Relaxed point defects in AcVO4 (Pna21)

Each is one defect in a periodic cell, named by the atoms that it adds and removes. Nearby atoms may have rearranged, and its site needn't be the most stable one. Unless it was free, the lattice is the bulk crystal's, which may come from another functional.

Si in place of one V atom (Ac16O64SiV15, charge -1), loosely relaxed in r2SCAN:
96
Lattice="8.8067 -7.0708 0 -8.8067 -7.0708 0 0 -7.0708 -11.0476" pbc="T T T"
Si 0.402 -16.375 -10.946
V -3.985 -15.442 -10.93
V 4.872 -15.443 -10.927
V 0.435 -9.292 -10.924
O -1.136 -16.845 -10.679
O 1.518 -17.528 -10.634
O -5.584 -14.937 -10.641
O 3.27 -14.935 -10.644
O -2.825 -14.224 -10.602
O 6.033 -14.239 -10.568
O 1.582 -10.513 -10.569
O -1.171 -9.797 -10.626
O 0.656 -15.206 -9.797
O -0.633 -19.692 -9.713
O -3.743 -16.653 -9.728
O -0.65 -12.611 -9.715
O -5.041 -12.119 -9.723
O 3.777 -12.139 -9.724
O -3.725 -9.592 -9.732
O 0.671 -8.082 -9.721
Ac 2.682 -16.528 -8.527
Ac -1.586 -15.296 -8.501
Ac 2.759 -9.465 -8.4
Ac -1.64 -8.207 -8.385
V -0.429 -19.005 -8.157
V -4.82 -12.813 -8.161
V 3.975 -12.821 -8.168
V -0.433 -11.931 -8.15
O -3.22 -13.326 -7.89
O 5.578 -13.328 -7.87
O -7.629 -11.434 -7.874
O 1.169 -11.418 -7.866
O -1.595 -17.795 -7.815
O -5.986 -14.026 -7.813
O 2.795 -14.024 -7.832
O -1.594 -10.722 -7.794
O 0.633 -15.702 -6.981
O -0.651 -13.15 -6.961
O -5.055 -11.615 -6.952
O 3.734 -11.612 -6.964
O -3.748 -9.052 -6.966
O 5.016 -9.071 -6.958
O 0.638 -8.616 -6.953
O -0.659 -6.073 -6.953
Ac 1.659 -13.002 -5.625
Ac 6.042 -11.75 -5.628
Ac -2.765 -11.748 -5.616
Ac 1.658 -5.933 -5.634
V 0.431 -16.362 -5.409
V 0.436 -9.285 -5.383
V -3.959 -8.395 -5.399
V 4.811 -8.407 -5.391
O -1.159 -9.808 -5.096
O 7.638 -9.799 -5.106
O -5.562 -7.874 -5.104
O 3.209 -7.892 -5.098
O -2.838 -14.259 -5.035
O -7.215 -10.498 -5.045
O 1.598 -10.491 -5.029
O -2.79 -7.191 -5.04
O 0.669 -15.143 -4.217
O -0.641 -12.639 -4.212
O -5.042 -12.154 -4.193
O 3.786 -12.177 -4.222
O -3.746 -9.626 -4.212
O 5.059 -9.62 -4.196
O 0.658 -8.071 -4.176
O -0.62 -5.517 -4.207
Ac -6.041 -9.463 -2.873
Ac 7.155 -8.205 -2.884
Ac 2.693 -9.434 -2.774
Ac -1.605 -8.231 -2.789
V -0.429 -11.952 -2.654
V -4.826 -5.746 -2.641
V 3.975 -5.732 -2.614
V -0.42 -4.852 -2.639
O 1.181 -11.46 -2.39
O 1.18 -4.354 -2.356
O -1.603 -10.746 -2.325
O -5.988 -6.952 -2.283
O 2.799 -6.934 -2.257
O 5.573 -6.256 -2.338
O -3.225 -6.249 -2.348
O -1.586 -3.642 -2.291
O 0.628 -1.575 -1.457
O -0.655 -13.147 -1.439
O 3.747 -11.593 -1.446
O -3.776 -9.052 -1.445
O 5.065 -9.053 -1.444
O 0.609 -8.668 -1.386
O -0.664 -6.064 -1.436
O 3.766 -4.496 -1.444
Ac -2.703 -11.673 -0.096
Ac 1.596 -6.03 -0.069
Ac -7.162 -5.841 -0.094
Ac -2.766 -4.653 -0.116

Si in place of one V atom (Ac16O64SiV15, charge +1), loosely relaxed in r2SCAN:
96
Lattice="8.8067 -7.0708 0 -8.8067 -7.0708 0 0 -7.0708 -11.0476" pbc="T T T"
Ac -2.772 -18.937 -11.046
V -3.966 -15.519 -10.973
Ac -7.133 -13.134 -10.951
O -1.168 -17.05 -10.909
V 4.933 -15.523 -10.949
V 0.43 -9.322 -10.903
O -2.795 -14.31 -10.663
O 1.482 -17.743 -10.625
O -5.553 -15.032 -10.591
O 3.386 -14.905 -10.63
O 6.176 -14.386 -10.61
O 1.66 -10.474 -10.631
O -1.129 -9.909 -10.58
O -3.676 -16.727 -9.785
O 0.754 -15.181 -9.819
O -3.717 -9.671 -9.751
O 8.182 -12.765 -9.662
O -0.677 -12.642 -9.709
O -4.993 -12.173 -9.734
O 3.757 -12.109 -9.695
O 0.681 -8.165 -9.649
Ac 2.711 -16.602 -8.58
Ac -1.563 -15.328 -8.571
Ac 2.798 -9.492 -8.392
Ac -1.618 -8.229 -8.352
V -4.77 -12.851 -8.161
V 3.972 -12.844 -8.161
V 8.407 -11.983 -8.154
V -0.455 -11.939 -8.152
O -1.555 -17.815 -7.899
O 2.809 -14.055 -7.862
O -3.18 -13.395 -7.919
O 5.59 -13.327 -7.929
O -7.583 -11.525 -7.894
O 1.157 -11.416 -7.908
O -5.957 -14.052 -7.845
O -1.6 -10.726 -7.739
O 0.636 -15.736 -7.082
O 5.124 -9.071 -7.003
O -3.807 -9.032 -7.009
O -0.639 -13.142 -6.944
O -4.998 -11.652 -6.948
O 3.736 -11.649 -6.936
O 0.675 -8.593 -6.868
O -0.673 -6.063 -6.907
Ac 1.646 -12.991 -5.686
Ac 6.083 -11.731 -5.67
Ac -2.759 -11.696 -5.58
Ac 1.694 -5.93 -5.636
V 0.448 -16.351 -5.481
V -4.052 -8.362 -5.457
V 4.937 -8.358 -5.458
V 0.444 -9.24 -5.301
O 7.673 -9.823 -5.161
O 3.319 -7.898 -5.152
O -2.722 -14.218 -5.053
O -7.197 -10.481 -5.076
O -5.646 -7.862 -5.145
O -1.18 -9.708 -4.998
O -2.89 -7.15 -5.042
O 1.566 -10.491 -4.928
O 0.622 -15.122 -4.28
O -3.818 -9.572 -4.259
O -4.981 -12.203 -4.165
O 3.68 -12.084 -4.176
O 5.161 -9.576 -4.245
O -0.647 -5.551 -4.224
O -0.417 -12.383 -4.127
O 0.711 -8.036 -4.107
Ac 2.944 -9.45 -2.975
Ac -6.082 -9.495 -2.891
Ac 7.2 -8.278 -2.897
Ac -1.814 -8.136 -2.923
V -0.405 -4.9 -2.659
V -0.579 -11.586 -2.642
O -2.118 -10.952 -2.556
V 3.998 -5.827 -2.601
V -4.953 -5.739 -2.634
O 1.199 -4.384 -2.361
O -6.104 -6.961 -2.302
O 2.791 -7.013 -2.284
O 5.563 -6.434 -2.265
O -3.329 -6.193 -2.309
O -1.554 -3.679 -2.289
O 0.482 -10.165 -2
O 3.49 -11.597 -1.478
O 5.087 -9.184 -1.457
O -3.848 -9.028 -1.536
O -0.665 -6.144 -1.504
O -0.484 -12.74 -1.408
O 3.771 -4.617 -1.404
O 0.564 -1.487 -1.394
Si 0.344 -9.863 -0.333
O 0.717 -8.247 -0.269
Ac 1.698 -5.899 -0.071
Ac -2.758 -4.709 -0.133

Si in place of one V atom (Ac16O64SiV15, charge +3), loosely relaxed in r2SCAN:
96
Lattice="8.8067 -7.0708 0 -8.8067 -7.0708 0 0 -7.0708 -11.0476" pbc="T T T"
O 0.113 -17.632 -11.004
O 2.541 -16.514 -10.987
V 4.201 -15.726 -10.96
Ac -7.005 -13.079 -11.006
V -3.828 -15.457 -10.943
V 0.385 -9.19 -10.883
Ac 5.741 -12.019 -10.81
O 4.082 -14.054 -10.734
O -5.455 -15.044 -10.557
O -2.691 -14.218 -10.599
O 1.442 -10.493 -10.565
O -1.271 -9.531 -10.574
O 0.565 -15.201 -9.911
O -3.432 -16.701 -9.819
O 7.892 -12.92 -9.678
O -4.906 -12.123 -9.712
O 0.762 -8.037 -9.665
O -0.579 -12.579 -9.625
O -3.858 -9.321 -9.606
O 3.558 -11.785 -9.505
O 1.269 -18.55 -8.66
V -0.366 -19.018 -8.366
Ac -1.518 -15.143 -8.394
Ac 2.79 -9.456 -8.397
O 5.542 -13.285 -8.304
Ac -1.591 -8.191 -8.283
V -4.8 -12.83 -8.151
V 3.898 -12.816 -8.166
O -1.429 -17.723 -8.087
V -0.362 -11.87 -8.074
O 2.747 -14.054 -7.955
Ac 2.748 -16.591 -7.91
O -5.995 -14.012 -7.854
O -3.216 -13.343 -7.806
O 1.239 -11.383 -7.764
O -1.548 -10.668 -7.782
O 5.155 -9.159 -6.953
O -0.485 -5.862 -6.958
O 0.609 -15.539 -6.925
O -5.079 -11.658 -6.905
O -3.682 -9.164 -6.875
O 0.601 -8.615 -6.95
O -0.644 -13.045 -6.849
O 3.811 -11.825 -6.783
Ac 6.134 -11.683 -5.657
Ac 1.697 -12.987 -5.562
Ac -2.757 -11.717 -5.635
Ac 1.716 -5.984 -5.515
V 0.46 -16.32 -5.405
O -7.14 -10.467 -5.42
V 0.427 -9.296 -5.386
V -3.895 -8.375 -5.368
V 4.929 -8.4 -5.427
O -5.535 -7.917 -5.22
O 3.3 -7.942 -5.191
O -2.744 -7.118 -5.182
O 7.689 -9.797 -5.113
O -2.755 -14.232 -5.04
O 1.59 -10.505 -5.028
O -1.151 -9.798 -4.976
O 5.156 -9.566 -4.178
O 0.739 -8.052 -4.24
O 0.747 -15.189 -4.14
O -4.939 -12.121 -4.129
O 3.773 -12.049 -4.108
O -3.662 -9.513 -4.114
O -0.65 -5.562 -4.134
O -0.651 -12.597 -4.007
Ac 2.812 -9.498 -3.006
Ac 7.196 -8.164 -2.866
Ac -1.515 -7.98 -2.878
Ac -5.957 -9.401 -2.796
V -4.753 -5.679 -2.57
V 4.044 -5.726 -2.56
V -0.376 -4.754 -2.641
V -0.301 -11.995 -2.473
O 1.248 -4.273 -2.52
O -3.113 -6.112 -2.358
O 1.311 -11.57 -2.33
O 2.913 -6.979 -2.31
O -1.511 -3.532 -2.256
O -5.863 -6.943 -2.196
O 5.665 -6.172 -2.184
O -1.372 -10.546 -1.909
O 0.681 -8.538 -1.564
O -3.672 -8.953 -1.492
O -0.564 -5.901 -1.366
O 3.712 -4.517 -1.355
O 0.692 -1.46 -1.38
O -0.548 -13.197 -1.326
O 3.821 -11.572 -1.35
O 5.064 -9.023 -1.309
O -1.203 -10.214 -0.465
Si 0.942 -9.052 -0.094
Ac 1.657 -5.805 -0.065
Ac -2.641 -4.607 -0.077

Si in place of one V atom (Ac16O64SiV15, atomic moments summing to 0.9 μB), loosely relaxed in r2SCAN:
96
Lattice="8.8067 -7.0708 0 -8.8067 -7.0708 0 0 -7.0708 -11.0476" pbc="T T T"
O -1.076 -16.922 -11.044
Si 0.504 -16.405 -11.041
V -3.938 -15.455 -10.92
V 4.821 -15.468 -10.912
V 0.432 -9.297 -10.916
O 1.57 -17.556 -10.655
O -5.537 -14.965 -10.592
O 3.218 -14.956 -10.605
O 5.99 -14.268 -10.554
O -2.774 -14.245 -10.562
O 1.581 -10.519 -10.571
O -1.173 -9.796 -10.608
O 0.5 -15.325 -9.808
O -0.646 -19.701 -9.723
O -3.647 -16.688 -9.749
O -0.62 -12.62 -9.682
O -5.039 -12.137 -9.72
O 3.747 -12.139 -9.714
O -3.755 -9.619 -9.728
O 0.683 -8.085 -9.718
Ac 2.687 -16.548 -8.472
Ac 2.769 -9.46 -8.402
Ac -1.645 -8.204 -8.386
Ac -1.614 -15.194 -8.338
V -0.43 -18.997 -8.175
V 3.952 -12.829 -8.157
V -4.836 -12.805 -8.15
V -0.414 -11.909 -8.133
O -1.566 -17.745 -7.905
O -3.226 -13.286 -7.858
O 5.563 -13.32 -7.883
O -7.622 -11.456 -7.901
O -5.989 -14.024 -7.8
O 2.776 -14.031 -7.822
O 1.183 -11.397 -7.845
O -1.583 -10.703 -7.794
O 0.641 -15.677 -6.966
O -5.081 -11.592 -6.959
O 3.733 -11.619 -6.951
O -3.75 -9.057 -6.951
O 5.032 -9.06 -6.969
O 0.622 -8.607 -6.95
O -0.646 -13.118 -6.927
O -0.692 -6.032 -6.946
Ac 1.671 -12.996 -5.602
Ac -2.783 -11.717 -5.636
Ac 6.042 -11.748 -5.637
Ac 1.646 -5.936 -5.621
V 0.435 -16.353 -5.4
V 0.432 -9.28 -5.38
V -3.962 -8.39 -5.386
V 4.834 -8.389 -5.399
O -2.809 -14.245 -5.058
O -1.158 -9.808 -5.056
O 7.639 -9.8 -5.136
O -5.563 -7.869 -5.088
O 3.233 -7.881 -5.101
O -7.214 -10.492 -5.048
O 1.6 -10.484 -5.031
O -2.794 -7.184 -5.033
O 0.655 -15.136 -4.201
O -0.655 -12.6 -4.164
O -5.033 -12.15 -4.204
O 3.794 -12.157 -4.201
O -3.739 -9.618 -4.197
O 5.083 -9.599 -4.202
O 0.67 -8.055 -4.194
O -0.637 -5.521 -4.196
Ac -6.044 -9.449 -2.86
Ac 7.154 -8.207 -2.875
Ac 2.748 -9.451 -2.838
Ac -1.597 -8.188 -2.819
V -0.419 -11.953 -2.602
V -4.815 -5.746 -2.628
V 3.988 -5.728 -2.63
V -0.426 -4.845 -2.636
O 1.18 -11.454 -2.36
O 1.181 -4.361 -2.357
O -5.988 -6.944 -2.264
O 2.835 -6.942 -2.269
O -3.215 -6.254 -2.327
O 5.596 -6.226 -2.336
O -1.586 -3.634 -2.279
O -1.583 -10.712 -2.194
O -3.767 -9.023 -1.453
O -0.637 -13.175 -1.425
O 3.766 -11.594 -1.438
O 5.034 -9.044 -1.438
O 0.727 -8.628 -1.431
O -0.66 -6.059 -1.428
O 3.751 -4.509 -1.441
O 0.628 -1.577 -1.445
Ac -2.796 -11.786 -0.062
Ac 1.601 -6 -0.108
Ac -7.131 -5.889 -0.075
Ac -2.755 -4.669 -0.096

Si in place of one V atom (Ac16O64SiV15, charge +2, atomic moments summing to 0.9 μB), loosely relaxed in r2SCAN:
96
Lattice="8.8067 -7.0708 0 -8.8067 -7.0708 0 0 -7.0708 -11.0476" pbc="T T T"
V -3.959 -15.503 -10.953
O -1.176 -16.981 -10.879
V 4.885 -15.532 -10.938
Ac -7.119 -13.123 -10.941
V 0.43 -9.287 -10.91
O 1.475 -17.67 -10.567
O -5.541 -14.998 -10.568
O 3.311 -14.962 -10.64
O 6.099 -14.363 -10.601
O -2.78 -14.311 -10.611
O 1.688 -10.42 -10.648
O -1.12 -9.891 -10.584
O 0.69 -14.973 -9.946
O -3.688 -16.726 -9.77
O 8.172 -12.762 -9.676
O -0.631 -12.647 -9.74
O -4.998 -12.165 -9.712
O 3.775 -12.129 -9.709
O -3.716 -9.672 -9.733
O 0.677 -8.139 -9.651
Ac 2.805 -16.669 -8.45
Ac -1.665 -15.368 -8.451
Ac 2.785 -9.496 -8.386
Ac -1.629 -8.248 -8.366
V -4.781 -12.865 -8.152
V 3.963 -12.87 -8.167
V -0.432 -11.962 -8.17
V 8.396 -12.008 -8.155
O -1.58 -17.851 -7.897
O 2.804 -14.09 -7.879
O -3.192 -13.401 -7.886
O 5.573 -13.357 -7.908
O -7.592 -11.55 -7.898
O 1.169 -11.426 -7.905
O -5.968 -14.056 -7.827
O -1.588 -10.755 -7.767
O 0.622 -15.771 -7.121
O -0.628 -13.167 -6.962
O -5.006 -11.642 -6.96
O -3.792 -9.069 -6.995
O 5.106 -9.097 -7.002
O 3.723 -11.677 -6.941
O 0.681 -8.615 -6.866
O -0.679 -6.094 -6.916
Ac 1.649 -12.995 -5.683
Ac 6.062 -11.751 -5.671
Ac -2.741 -11.703 -5.597
Ac 1.677 -5.951 -5.622
V 0.447 -16.37 -5.508
V -4.048 -8.373 -5.451
V 4.929 -8.368 -5.455
V 0.442 -9.25 -5.295
O 7.671 -9.84 -5.187
O -5.647 -7.882 -5.164
O -2.714 -14.241 -5.088
O -7.185 -10.489 -5.115
O 3.317 -7.907 -5.143
O -1.184 -9.716 -4.996
O -2.899 -7.155 -5.034
O 1.55 -10.508 -4.895
O 0.623 -15.141 -4.306
O -4.954 -12.215 -4.205
O 3.687 -12.078 -4.162
O -3.817 -9.568 -4.245
O 5.168 -9.576 -4.24
O -0.66 -5.559 -4.226
O -0.442 -12.406 -4.124
O 0.709 -8.038 -4.109
Ac 2.96 -9.455 -2.978
Ac -6.082 -9.473 -2.903
Ac 7.204 -8.295 -2.912
Ac -1.827 -8.126 -2.936
V -0.568 -11.568 -2.661
V -0.405 -4.911 -2.665
V 4.042 -5.825 -2.641
V -4.953 -5.732 -2.618
O -2.099 -10.928 -2.542
O 1.199 -4.37 -2.386
O -6.102 -6.96 -2.305
O 2.829 -6.998 -2.299
O 5.607 -6.421 -2.305
O -3.329 -6.18 -2.279
O -1.553 -3.697 -2.28
O 0.488 -10.122 -1.979
O 3.462 -11.595 -1.462
O -3.845 -9.007 -1.517
O -0.621 -6.169 -1.511
O -0.45 -12.674 -1.39
O 5.081 -9.186 -1.443
O 3.801 -4.605 -1.444
O 0.554 -1.452 -1.398
Si 0.316 -9.91 -0.335
O 0.729 -8.216 -0.234
Ac 1.787 -5.769 -0.153
Ac -2.742 -4.71 -0.114
Ac -2.775 -11.856 -0.004
